Relaxed crystal structures

ScCl2 (P-3m1), relaxed in r2SCAN+rVV10:
{"group": "P-3m1", "cell": {"a": 3.545, "c": 6.074}, "sites": [["Sc", "1a", 0, 0, 0], ["Cl", "2d", "1/3", "2/3", 0.2534]]}

ScI2 (P-3m1), relaxed in PBEsol:
{"group": "P-3m1", "cell": {"a": 3.944, "c": 7.165}, "sites": [["Sc", "1a", 0, 0, 0], ["I", "2d", "1/3", "2/3", 0.2516]]}

ScIBr (P-1), relaxed in r2SCAN+rVV10:
{"group": "P-1", "cell": {"a": 3.996, "b": 6.746, "c": 7.728, "alpha": 64.71, "beta": 75.43, "gamma": 86.96}, "sites": [["Sc", "2i", 0.2109, 0.2955, 0.0034], ["I", "2i", 0.1485, 0.7962, 0.2457], ["Br", "2i", 0.4056, 0.7175, 0.7402]]}

ScIBr (C2/m), no spin, relaxed in r2SCAN+rVV10:
{"group": "C2/m", "cell": {"a": 14.717, "b": 3.891, "c": 6.638, "beta": 110.44}, "sites": [["Sc", "4i", 0.2485, 0, 0.2621], ["I", "4i", 0.3899, 0, 0.6933], ["Br", "4i", 0.1392, 0, 0.8292]]}

YSc2I4Br2 (P-3m1), relaxed in r2SCAN+rVV10:
{"group": "P-3m1", "cell": {"a": 3.971, "c": 20.827}, "sites": [["Y", "1a", 0, 0, 0], ["Sc", "2c", 0, 0, 0.3287], ["Br", "2d", "1/3", "2/3", 0.0836], ["I", "2d", "1/3", "2/3", 0.7589], ["I", "2d", "1/3", "2/3", 0.4161]]}

ScF2 (P-3m1), relaxed in r2SCAN+rVV10:
{"group": "P-3m1", "cell": {"a": 3.234, "c": 4.438}, "sites": [["Sc", "1a", 0, 0, 0], ["F", "2d", "1/3", "2/3", 0.249]]}

Sc3I5Br (P3m1), relaxed in r2SCAN+rVV10:
{"group": "P3m1", "cell": {"a": 4.007, "c": 20.816}, "sites": [["Sc", "1a", 0, 0, 0], ["Sc", "1a", 0, 0, 0.3182], ["Sc", "1a", 0, 0, 0.6584], ["Br", "1b", "1/3", "2/3", 0.0734], ["I", "1c", "2/3", "1/3", 0.2315], ["I", "1b", "1/3", "2/3", 0.4049], ["I", "1c", "2/3", "1/3", 0.5717], ["I", "1b", "1/3", "2/3", 0.7452], ["I", "1c", "2/3", "1/3", 0.913]]}

ScCl2 (P-3m1), relaxed in PBEsol:
{"group": "P-3m1", "cell": {"a": 3.496, "c": 6.539}, "sites": [["Sc", "1a", 0, 0, 0], ["Cl", "2d", "1/3", "2/3", 0.2364]]}

ScCl2 (R3m), relaxed in PBEsol:
{"group": "R3m", "cell": {"a": 3.458, "c": 20.165}, "sites": [["Sc", "3a", 0, 0, 0], ["Cl", "3a", 0, 0, 0.2536], ["Cl", "3a", 0, 0, 0.4131]]}

ScNiC (P42/mmc), relaxed in r2SCAN+rVV10:
{"group": "P4_2/mmc", "cell": {"a": 3.528, "c": 6.207}, "sites": [["Sc", "2e", 0, 0, 0.25], ["Ni", "2b", 0.5, 0.5, 0], ["C", "2c", 0, 0.5, 0]]}
